Relaxed structures from a DFT study of an N vacancy near the interface of SiO2 on the polar faces of GaN

They can include metastable forms and reference structures, such as a clean host or a free molecule. Learned potentials proposed many of the starting structures, and made any amorphous part.

A reaction's end (Ga79H7N74O73Si33, charge +2), relaxed in r2SCAN:
266
Lattice="11.4786 0 0 -0.4415 11.4701 0 0.483 -0.349 25.1699" pbc="T T T"
N 2.309 8.885 0.43
N 8.467 7.239 0.517
N 4.606 11.154 0.59
N 9.391 4.221 0.705
N 6.259 4.924 0.744
N 3.233 5.775 0.716
N 0.125 6.518 0.719
N 5.422 8.055 0.681
N 1.901 0.502 0.848
N 1.024 3.512 0.845
N 10.722 9.602 0.826
N 7.733 10.393 0.843
N 10.328 1.227 0.902
N 7.208 1.967 0.888
N 4.124 2.768 0.963
Ga 1.89 7.102 1.245
Ga 10.263 7.774 1.239
Ga 4.083 9.391 1.192
Ga 3.736 0.926 1.323
Ga 11.133 4.777 1.348
Ga 8.024 5.47 1.257
Ga 7.208 8.588 1.311
Ga 1.043 10.131 1.303
Ga 6.768 0.154 1.36
Ga 8.989 2.468 1.42
Ga 2.776 4.041 1.428
Ga 5.008 6.246 1.356
Ga 0.577 1.748 1.484
Ga 5.895 3.229 1.512
Ga 9.467 10.931 1.477
N 1.916 7.09 3.24
N 10.268 7.821 3.248
N 4.109 9.363 3.21
N 6.769 0.168 3.336
N 3.702 0.937 3.321
N 11.165 4.765 3.32
N 8.077 5.539 3.267
N 5.003 6.302 3.31
N 7.207 8.58 3.281
N 1.043 10.116 3.276
N 0.602 1.727 3.414
N 8.968 2.481 3.384
N 5.891 3.236 3.435
N 2.785 4.025 3.372
N 9.435 10.893 3.411
Ga 1.935 0.428 3.932
Ga 9.396 4.279 3.943
Ga 3.233 5.822 3.932
Ga 0.144 6.565 3.872
Ga 8.524 7.306 3.916
Ga 5.426 8.095 3.897
Ga 2.37 8.856 3.907
Ga 10.762 9.592 3.917
Ga 7.652 10.365 3.94
Ga 4.563 11.123 3.935
Ga 10.308 1.219 3.998
Ga 7.21 1.944 3.993
Ga 4.106 2.725 3.977
Ga 1.019 3.52 3.985
Ga 6.328 5.042 3.96
N 1.928 0.439 5.9
N 7.204 1.961 5.947
N 4.114 2.744 5.941
N 1.025 3.513 5.936
N 9.4 4.28 5.917
N 6.322 5.048 5.931
N 3.255 5.821 5.895
N 0.159 6.564 5.864
N 8.533 7.322 5.925
N 5.446 8.095 5.892
N 2.38 8.862 5.885
N 10.775 9.618 5.888
N 7.657 10.374 5.914
N 4.573 11.131 5.919
N 10.314 1.215 5.96
Ga 3.687 0.946 6.518
Ga 0.621 1.715 6.535
Ga 8.968 2.487 6.529
Ga 5.889 3.258 6.541
Ga 2.793 4.046 6.52
Ga 11.174 4.786 6.513
Ga 8.076 5.528 6.537
Ga 1.926 7.081 6.504
Ga 10.329 7.845 6.467
Ga 7.195 8.61 6.513
Ga 1.061 10.134 6.516
Ga 9.433 10.88 6.511
Ga 6.779 0.176 6.552
Ga 5.006 6.323 6.562
Ga 4.134 9.356 6.557
N 6.802 0.177 8.527
N 3.696 0.962 8.483
N 0.641 1.713 8.526
N 8.956 2.487 8.481
N 5.898 3.278 8.51
N 2.783 4.072 8.47
N 11.163 4.778 8.477
N 1.929 7.085 8.457
N 10.326 7.873 8.467
N 7.222 8.607 8.545
N 1.078 10.148 8.491
N 9.445 10.883 8.473
N 8.071 5.538 8.573
N 5.023 6.329 8.552
N 4.16 9.352 8.556
Ga 8.569 7.333 8.863
Ga 10.302 1.22 9.028
Ga 4.098 2.782 9.043
Ga 7.198 1.981 9.133
Ga 1.042 3.533 9.084
Ga 9.415 4.24 9.127
Ga 0.17 6.573 9.056
Ga 2.357 8.839 9.126
Ga 10.797 9.656 9.097
Ga 4.58 11.177 9.099
Ga 1.975 0.434 9.152
Ga 6.282 5.035 9.233
Ga 3.24 5.831 9.177
Ga 5.486 8.076 9.223
Ga 7.707 10.39 9.17
N 4.041 2.819 10.935
N 0.125 6.544 10.944
N 10.318 1.241 10.954
N 7.164 1.991 11.113
N 1.025 3.491 11.102
N 9.4 4.184 11.084
N 3.226 5.848 11.106
N 2.361 8.836 11.086
N 10.903 9.792 11.053
N 7.763 10.415 11.121
N 4.553 11.205 11.077
N 2.012 0.464 11.274
N 6.215 5.011 11.273
N 5.491 8.114 11.278
H 10.68 8.858 11.389
Ga 0.588 1.686 11.458
Ga 4.096 9.411 11.477
Ga 11.203 4.745 11.607
Ga 6.782 0.223 11.738
Ga 3.798 1.109 11.729
Ga 8.967 2.387 11.74
Ga 5.742 3.144 11.736
Ga 9.525 10.968 11.723
Ga 2.797 4.069 11.78
Ga 9.943 6.983 11.834
Ga 1.844 7.054 11.823
Ga 7.981 5.239 11.879
Ga 1.152 10.129 11.92
Ga 4.89 6.331 12.013
Ga 6.949 9.005 12.173
O 4.956 1.971 13.183
O 10.689 5.72 13.17
H 2.769 3.937 13.297
H 1.661 6.903 13.324
O 6.11 10.663 13.251
O 10.659 -0.082 13.364
O 8.83 1.819 13.455
O 8.203 5.082 13.633
O 1.389 9.663 13.635
O 4.759 6.382 13.826
O 7.549 8.74 13.868
Si 9.668 0.75 14.356
Si 9.619 5.351 14.366
Si 6.986 10.121 14.572
Si 4.964 2.342 14.812
O 6.06 3.547 14.9
O 3.424 10.588 14.939
O 3.058 7.999 14.985
Si 2.277 9.421 14.954
O 8.159 11.152 14.969
O 10.095 4.039 15.104
Si 3.86 6.601 15.171
O 3.499 2.807 15.297
O 2.779 5.366 15.303
O 9.613 6.673 15.29
O 10.535 1.498 15.496
O 5.446 1.056 15.652
O 0.97 3.322 15.734
O 5.888 10.026 15.744
Si 2.475 3.902 15.945
Si 10.891 2.989 16.036
O 7.343 5.75 16.035
Si 4.594 10.986 15.994
Si 6.762 4.222 16.212
O 1.407 9.551 16.285
Si 8.495 6.85 16.451
O 4.725 6.682 16.573
O 8.154 8.434 16.631
O 7.892 3.209 16.753
O 10.399 9.858 16.886
O 5.591 4.348 17.323
O 2.654 4.012 17.519
Si 0.403 9.588 17.527
Si 8.933 9.574 17.52
O 4.068 10.808 17.495
O 10.342 3.136 17.563
O 7.967 10.857 17.717
Si 5.232 5.835 17.895
O 9.087 6.391 17.879
Si 8.791 3.082 18.113
O 0.46 8.168 18.321
O 0.836 10.802 18.525
O 6.58 6.329 18.7
O 8.486 1.71 18.883
Si 2.687 4.799 18.92
Si 4.75 -0.187 19.034
Si 7.893 0.216 19.033
O 4.032 5.713 18.961
O 9.286 9.102 19.029
O 6.302 0.221 19.142
O 8.359 4.279 19.125
O 1.402 5.768 19.088
Si 8.119 5.887 19.09
O 3.892 1.164 19.283
Si 0.953 7.248 19.567
O 2.734 3.613 19.991
O 3.898 10.041 20.005
Si 1.094 -0.197 20.078
O 2.255 7.942 20.227
Si 3.035 2.07 20.331
O 1.586 1.313 20.386
Si 9.345 10.035 20.368
O 8.019 10.955 20.37
O 10.571 11.084 20.437
O 8.583 6.554 20.475
O 11.216 7.059 20.642
Si 2.777 9.306 20.927
O 1.511 10.307 21.042
Si 9.763 7.308 21.299
O 9.474 8.893 21.486
O 3.929 2.207 21.67
O 5.35 0.068 22.307
O 3.216 8.914 22.447
Si 4.836 1.505 22.791
O 9.67 6.735 22.838
O 5.733 8.985 23.39
O 4.924 4.488 23.508
O 11.086 4.59 23.547
O 1.092 7.684 23.529
O 9.772 2.243 23.631
O 6.059 2.263 23.553
O 8.376 4.44 23.641
O 2.332 5.078 23.561
O 1.136 1.224 23.733
O 6.981 6.582 23.654
Ga 5.615 10.729 23.742
O 7.802 -0.225 23.799
O 4.288 6.936 23.799
Si 2.279 8.723 23.772
O 8.331 8.652 23.838
O 9.93 10.67 23.823
Ga 6.614 4.029 23.947
Ga 0.761 5.924 23.913
Si 8.537 7.064 23.941
O 1.66 10.233 23.872
O 3.722 1.058 23.958
Si 9.802 3.786 24.043
Ga 10.87 0.915 24.086
Si 3.785 5.411 24.082
Si 5.746 7.587 24.073
Si 8.46 10.19 24.234
Si 2.328 0.311 24.254
H 7.665 1.59 25.031
H 1.518 3.114 24.99
H 11.149 9.37 24.977
H 4.685 2.45 25.116

A reaction's end (Ga79H7N74O73Si33, charge +2), relaxed in r2SCAN:
266
Lattice="11.4786 0 0 -0.4415 11.4701 0 0.483 -0.349 25.1699" pbc="T T T"
N 2.29 8.841 0.432
N 8.446 7.191 0.514
N 4.581 11.104 0.591
N 9.367 4.173 0.703
N 6.237 4.873 0.749
N 3.211 5.727 0.708
N 0.105 6.473 0.709
N 5.399 8.004 0.68
N 1.872 0.452 0.846
N 0.998 3.459 0.841
N 10.694 9.55 0.826
N 7.708 10.344 0.847
N 10.303 1.181 0.903
N 7.184 1.917 0.894
N 4.096 2.716 0.962
Ga 1.869 7.055 1.242
Ga 10.238 7.723 1.237
Ga 4.06 9.341 1.196
Ga 3.705 0.873 1.322
Ga 11.111 4.73 1.339
Ga 8.001 5.422 1.256
Ga 7.185 8.539 1.31
Ga 1.015 10.081 1.299
Ga 6.742 0.104 1.363
Ga 8.963 2.419 1.423
Ga 2.75 3.989 1.419
Ga 4.984 6.195 1.353
Ga 0.551 1.696 1.487
Ga 5.866 3.174 1.512
Ga 9.442 10.883 1.476
N 1.885 7.034 3.238
N 10.236 7.763 3.249
N 4.077 9.307 3.213
N 6.738 0.109 3.337
N 3.667 0.877 3.321
N 11.134 4.709 3.31
N 8.046 5.482 3.266
N 4.97 6.242 3.307
N 7.175 8.523 3.283
N 1.01 10.059 3.272
N 0.57 1.666 3.418
N 8.936 2.421 3.389
N 5.855 3.172 3.436
N 2.753 3.964 3.362
N 9.404 10.836 3.411
Ga 1.903 0.366 3.94
Ga 9.368 4.22 3.936
Ga 3.198 5.756 3.924
Ga 0.112 6.505 3.87
Ga 8.492 7.248 3.915
Ga 5.392 8.036 3.892
Ga 2.333 8.802 3.905
Ga 10.732 9.536 3.915
Ga 7.623 10.31 3.941
Ga 4.532 11.069 3.938
Ga 10.277 1.157 4.008
Ga 7.176 1.882 3.997
Ga 4.068 2.663 3.981
Ga 0.987 3.462 3.978
Ga 6.294 4.977 3.951
N 1.89 0.367 5.907
N 4.064 2.672 5.948
N 0.983 3.448 5.922
N 9.366 4.216 5.908
N 6.282 4.971 5.918
N 3.211 5.741 5.885
N 0.121 6.496 5.864
N 8.492 7.258 5.934
N 5.4 8.026 5.89
N 2.332 8.807 5.883
N 10.739 9.553 5.885
N 7.626 10.312 5.918
N 4.541 11.072 5.922
N 10.277 1.143 5.973
N 7.162 1.889 5.952
Ga 3.645 0.871 6.538
Ga 0.592 1.655 6.539
Ga 8.927 2.425 6.523
Ga 5.84 3.182 6.539
Ga 2.738 3.971 6.536
Ga 11.139 4.712 6.515
Ga 8.032 5.451 6.517
Ga 4.961 6.24 6.537
Ga 1.896 7.017 6.485
Ga 10.297 7.785 6.46
Ga 7.147 8.554 6.501
Ga 4.087 9.299 6.542
Ga 1.01 10.072 6.545
Ga 9.404 10.802 6.529
Ga 6.746 0.103 6.567
N 1.907 7.019 8.429
N 3.65 0.869 8.504
N 0.609 1.653 8.508
N 8.909 2.434 8.468
N 5.838 3.191 8.506
N 2.707 3.981 8.489
N 11.122 4.701 8.48
N 4.968 6.226 8.518
N 10.279 7.801 8.465
N 7.163 8.543 8.547
N 4.107 9.292 8.531
N 1.012 10.081 8.534
N 9.424 10.787 8.499
N 6.775 0.085 8.555
N 8.012 5.466 8.559
Ga 8.511 7.261 8.767
Ga 10.276 1.159 8.976
Ga 0.146 6.499 8.997
Ga 7.155 1.907 9.126
Ga 4.035 2.695 9.053
Ga 9.369 4.189 9.119
Ga 5.403 7.985 9.135
Ga 2.313 8.776 9.114
Ga 4.543 11.099 9.125
Ga 1.909 0.384 9.209
Ga 0.967 3.441 9.169
Ga 6.23 4.944 9.217
Ga 3.186 5.739 9.16
Ga 10.758 9.553 9.197
Ga 7.693 10.307 9.21
N 10.275 1.211 10.857
N 3.962 2.723 10.942
N 0.143 6.54 10.869
N 7.125 1.893 11.087
N 9.338 4.185 11.085
N 3.17 5.736 11.092
N 5.287 7.941 11.149
N 2.329 8.779 11.068
N 4.547 11.112 11.136
N 0.878 3.446 11.205
N 10.844 9.537 11.234
N 7.83 10.306 11.197
N 1.938 0.415 11.277
N 6.159 4.894 11.262
H 6.18 8.266 11.511
Ga 4.045 9.34 11.49
Ga 8.931 2.334 11.637
Ga 11.093 4.848 11.633
Ga 6.82 0.078 11.738
Ga 0.466 1.602 11.716
Ga 5.677 3.016 11.733
Ga 9.635 10.983 11.666
Ga 3.74 1.019 11.761
Ga 2.694 3.97 11.795
Ga 1.861 6.995 11.781
Ga 10.391 7.649 11.784
Ga 7.894 5.045 11.922
Ga 1.125 10.06 11.92
Ga 4.826 6.181 11.996
Ga 8.163 8.679 12.284
O 10.675 6.03 13.099
O 10.995 0.403 13.184
O 4.871 2.047 13.231
H 2.729 3.932 13.318
H 1.65 6.955 13.291
O 8.974 2.06 13.423
O 6.683 -0.124 13.489
O 8.173 5.569 13.565
O 1.523 9.817 13.655
O 4.835 6.359 13.794
O 7.45 8.993 13.878
Si 9.863 1.01 14.27
Si 9.625 5.663 14.295
Si 7.098 10.467 14.519
Si 4.95 2.484 14.835
O 3.243 8.135 14.829
O 8.543 11.211 14.776
O 6.088 3.671 14.864
O 10.038 4.284 14.983
Si 2.43 9.534 14.953
O 3.571 10.699 14.985
Si 3.967 6.717 15.125
O 3.496 3.002 15.31
O 2.821 5.568 15.327
O 9.66 6.912 15.306
O 10.631 1.762 15.463
O 0.95 3.652 15.658
O 5.405 1.273 15.787
O 6.123 10.355 15.802
Si 2.482 4.107 15.938
Si 10.883 3.29 15.958
O 7.44 5.841 16.035
Si 4.723 11.155 16.042
Si 6.797 4.331 16.186
O 1.567 9.544 16.3
O 4.83 6.842 16.522
Si 8.548 6.979 16.487
O 7.891 3.285 16.734
O 8.201 8.55 16.707
O 10.536 9.864 16.857
O 5.617 4.489 17.284
O 10.343 3.409 17.488
O 2.618 4.152 17.519
Si 0.529 9.585 17.522
Si 9.069 9.669 17.528
O 4.201 10.848 17.528
O 8.18 11.007 17.702
Si 5.285 5.983 17.854
O 9.153 6.485 17.897
Si 8.817 3.224 18.08
O 0.551 8.156 18.3
O 0.941 10.788 18.542
O 6.625 6.469 18.669
O 8.602 1.841 18.861
Si 2.767 4.894 18.934
O 4.068 5.872 18.897
Si 8.051 0.33 19.018
O 9.43 9.212 19.042
Si 4.908 -0.168 19.067
O 6.46 0.261 19.135
O 8.34 4.388 19.108
Si 8.148 5.999 19.085
O 1.474 5.81 19.241
O 4.045 1.176 19.341
Si 1.004 7.312 19.615
O 2.969 3.682 19.957
O 4.071 10.038 20.025
Si 1.229 -0.114 20.066
O 1.659 1.437 20.251
Si 3.144 2.122 20.31
O 2.268 8.078 20.263
Si 9.471 10.121 20.396
O 8.186 11.094 20.363
O 8.598 6.654 20.478
O 10.738 11.114 20.513
O 11.237 7.148 20.658
Si 2.896 9.398 20.956
O 1.74 10.524 21.069
Si 9.783 7.38 21.316
O 9.502 8.966 21.512
O 3.924 2.211 21.72
O 5.358 0.048 22.307
O 3.256 8.949 22.486
Si 4.824 1.468 22.815
O 9.676 6.744 22.832
O 5.737 8.944 23.392
O 4.922 4.464 23.496
O 11.062 4.56 23.545
O 1.125 7.625 23.493
O 6.035 2.223 23.6
O 9.754 2.207 23.624
O 8.362 4.414 23.639
O 2.32 5.019 23.555
O 6.968 6.541 23.649
O 1.115 1.181 23.727
Ga 5.595 10.685 23.746
O 7.782 -0.263 23.806
O 4.266 6.901 23.794
O 8.312 8.612 23.841
Si 2.28 8.689 23.771
O 9.908 10.632 23.835
Ga 0.755 5.88 23.904
Si 8.524 7.024 23.935
O 1.601 10.174 23.882
O 3.704 0.98 23.96
Si 9.784 3.749 24.041
Ga 6.601 3.994 23.956
Ga 10.848 0.878 24.087
Si 3.771 5.369 24.073
Si 5.73 7.543 24.07
Si 2.297 0.255 24.249
Si 8.438 10.149 24.238
H 7.637 1.539 25.036
H 1.491 3.054 24.986
H 11.123 9.323 24.978
H 4.672 2.397 25.117

A reaction's end (Ga79H7N74O73Si33, charge +2), relaxed in r2SCAN:
266
Lattice="11.4786 0 0 -0.4415 11.4701 0 0.483 -0.349 25.1699" pbc="T T T"
N 2.298 8.884 0.431
N 8.458 7.239 0.515
N 4.597 11.151 0.589
N 9.381 4.219 0.702
N 6.25 4.921 0.742
N 3.224 5.773 0.712
N 0.116 6.515 0.717
N 5.413 8.053 0.679
N 1.89 0.497 0.848
N 1.014 3.508 0.844
N 10.711 9.6 0.824
N 7.724 10.389 0.837
N 10.318 1.224 0.902
N 7.199 1.963 0.888
N 4.114 2.765 0.961
Ga 1.881 7.099 1.246
Ga 10.254 7.773 1.239
Ga 4.073 9.389 1.195
Ga 3.725 0.923 1.324
Ga 11.124 4.774 1.348
Ga 8.015 5.468 1.256
Ga 7.198 8.587 1.313
Ga 1.03 10.128 1.307
Ga 6.76 0.151 1.361
Ga 8.979 2.466 1.42
Ga 2.766 4.037 1.425
Ga 5 6.244 1.355
Ga 0.567 1.744 1.486
Ga 5.885 3.226 1.512
Ga 9.456 10.927 1.479
N 1.906 7.09 3.239
N 10.257 7.819 3.244
N 4.098 9.362 3.211
N 6.758 0.165 3.336
N 3.689 0.935 3.32
N 11.154 4.764 3.318
N 8.066 5.538 3.261
N 4.994 6.301 3.307
N 7.196 8.579 3.279
N 1.028 10.113 3.278
N 0.59 1.723 3.414
N 8.957 2.478 3.383
N 5.88 3.235 3.434
N 2.775 4.023 3.367
N 9.423 10.889 3.413
Ga 1.923 0.424 3.936
Ga 9.384 4.277 3.941
Ga 3.224 5.819 3.927
Ga 0.132 6.565 3.873
Ga 8.513 7.304 3.916
Ga 5.417 8.095 3.899
Ga 2.358 8.857 3.908
Ga 10.748 9.587 3.923
Ga 7.64 10.362 3.947
Ga 4.551 11.123 3.937
Ga 10.296 1.215 4.001
Ga 7.2 1.942 3.994
Ga 4.095 2.723 3.977
Ga 1.01 3.517 3.981
Ga 6.319 5.041 3.96
N 1.912 0.433 5.903
N 7.192 1.961 5.947
N 4.102 2.742 5.939
N 1.016 3.509 5.928
N 9.388 4.28 5.911
N 6.313 5.049 5.928
N 3.247 5.819 5.887
N 0.146 6.567 5.863
N 8.518 7.321 5.913
N 5.436 8.098 5.893
N 2.366 8.868 5.885
N 10.757 9.609 5.895
N 7.644 10.37 5.921
N 4.559 11.134 5.92
N 10.3 1.21 5.961
Ga 3.669 0.946 6.522
Ga 0.607 1.714 6.537
Ga 8.958 2.488 6.527
Ga 5.877 3.26 6.539
Ga 2.782 4.046 6.517
Ga 11.164 4.782 6.499
Ga 8.068 5.535 6.541
Ga 1.92 7.081 6.49
Ga 10.303 7.836 6.48
Ga 7.19 8.601 6.529
Ga 1.038 10.13 6.526
Ga 9.419 10.875 6.519
Ga 6.766 0.177 6.551
Ga 4.997 6.324 6.558
Ga 4.122 9.359 6.555
N 1.937 7.086 8.438
N 6.784 0.185 8.525
N 3.67 0.966 8.488
N 0.625 1.712 8.52
N 8.948 2.489 8.478
N 5.883 3.282 8.51
N 2.773 4.074 8.464
N 11.16 4.772 8.457
N 5.018 6.337 8.548
N 10.306 7.852 8.48
N 1.043 10.143 8.509
N 9.429 10.876 8.483
N 8.064 5.531 8.557
N 7.212 8.602 8.551
N 4.142 9.362 8.553
Ga 10.289 1.216 9.028
Ga 4.083 2.786 9.044
Ga 0.19 6.551 9.018
Ga 8.542 7.319 8.978
Ga 7.189 1.99 9.127
Ga 1.032 3.53 9.087
Ga 9.418 4.241 9.115
Ga 2.34 8.841 9.119
Ga 10.768 9.645 9.131
Ga 4.56 11.187 9.096
Ga 1.947 0.432 9.165
Ga 6.28 5.041 9.221
Ga 3.24 5.83 9.169
Ga 5.469 8.089 9.22
Ga 7.683 10.391 9.168
N 10.296 1.229 10.95
N 4.042 2.842 10.941
N 0.161 6.58 10.922
N 7.162 2.018 11.106
N 0.993 3.524 11.079
N 9.405 4.226 11.077
N 3.238 5.851 11.1
N 2.33 8.852 11.07
N 10.757 9.557 11.125
N 7.725 10.443 11.116
N 4.528 11.229 11.076
N 1.955 0.442 11.275
N 6.291 5.073 11.278
Ga 10.168 7.718 11.322
N 5.453 8.146 11.281
Ga 0.56 1.715 11.45
Ga 4.051 9.441 11.472
Ga 11.177 4.839 11.604
Ga 8.135 5.533 11.643
Ga 6.757 0.257 11.72
Ga 3.761 1.122 11.717
Ga 8.966 2.429 11.719
Ga 5.764 3.194 11.721
Ga 9.518 10.928 11.708
Ga 2.762 4.079 11.77
Ga 1.864 7.068 11.812
Ga 1.038 10.064 11.912
Ga 4.906 6.343 11.987
Ga 6.904 9.049 12.165
O 4.968 2.007 13.179
O 6.093 10.714 13.249
O 10.656 -0.057 13.34
H 2.732 3.947 13.287
O 11.011 5.469 13.302
H 1.72 6.945 13.316
O 8.872 1.912 13.456
O 8.386 5.409 13.532
O 1.412 9.679 13.63
O 4.848 6.343 13.821
O 7.529 8.782 13.859
H 7.648 5.644 14.141
Si 9.683 0.8 14.326
Si 9.888 5.402 14.395
Si 6.983 10.179 14.555
Si 4.968 2.374 14.798
O 6.12 3.549 14.899
O 3.169 8.042 14.914
Si 2.311 9.427 14.933
O 8.16 11.211 14.942
O 3.419 10.63 14.955
Si 3.922 6.624 15.14
O 9.93 4.066 15.243
O 3.506 2.874 15.27
O 2.803 5.43 15.299
O 9.758 6.714 15.32
O 10.564 1.533 15.473
O 5.426 1.101 15.672
O 0.93 3.436 15.715
O 5.904 10.078 15.745
Si 2.467 3.961 15.914
O 7.458 5.693 15.918
Si 4.596 11.021 16.001
Si 10.872 3.017 16.055
Si 6.811 4.178 16.238
O 1.448 9.465 16.279
O 4.796 6.705 16.543
Si 8.593 6.819 16.451
O 8.203 8.383 16.646
O 7.888 3.15 16.826
O 10.436 9.828 16.883
O 5.63 4.374 17.312
O 2.669 4.034 17.489
Si 8.974 9.543 17.524
Si 0.443 9.554 17.518
O 4.082 10.81 17.502
O 10.362 3.098 17.605
O 8.01 10.827 17.721
Si 5.265 5.861 17.876
O 9.133 6.3 17.87
Si 8.817 3.041 18.17
O 0.476 8.149 18.34
O 0.885 10.782 18.497
O 6.633 6.33 18.661
O 8.525 1.667 18.936
Si 2.72 4.802 18.899
O 4.06 5.733 18.93
Si 4.78 -0.206 19.044
Si 7.927 0.171 19.047
O 9.319 9.06 19.029
O 6.338 0.18 19.142
O 1.434 5.758 19.091
Si 8.152 5.856 19.099
O 8.372 4.247 19.17
O 3.941 1.154 19.3
Si 0.977 7.231 19.584
Si 1.125 -0.201 20.045
O 2.791 3.609 19.958
O 3.924 10.019 20.008
O 2.272 7.934 20.246
O 1.606 1.317 20.338
Si 3.06 2.065 20.322
Si 9.388 10.004 20.363
O 8.046 10.898 20.379
O 10.598 11.072 20.39
O 8.61 6.553 20.468
O 11.243 7.013 20.656
Si 2.794 9.304 20.936
O 1.536 10.318 21.027
Si 9.793 7.287 21.31
O 9.542 8.877 21.489
O 3.916 2.206 21.682
O 5.346 0.066 22.305
O 3.216 8.922 22.461
Si 4.827 1.498 22.797
O 9.669 6.719 22.845
O 5.734 8.982 23.386
O 4.92 4.489 23.502
O 11.081 4.583 23.545
O 1.089 7.677 23.523
O 9.765 2.24 23.628
O 6.047 2.259 23.559
O 8.367 4.433 23.635
O 2.328 5.075 23.555
O 1.129 1.223 23.73
O 6.978 6.583 23.652
Ga 5.608 10.724 23.744
O 7.794 -0.227 23.795
O 4.283 6.934 23.797
Si 2.269 8.722 23.778
O 8.336 8.652 23.819
O 9.922 10.672 23.816
Ga 0.756 5.918 23.915
Si 8.532 7.065 23.942
O 1.639 10.228 23.87
O 3.714 1.044 23.959
Si 9.794 3.783 24.042
Ga 6.606 4.025 23.95
Ga 10.863 0.915 24.089
Si 3.78 5.409 24.079
Si 5.74 7.585 24.072
Si 8.454 10.189 24.229
Si 2.316 0.305 24.255
H 7.655 1.586 25.031
H 1.506 3.108 24.989
H 11.139 9.371 24.976
H 4.679 2.445 25.115
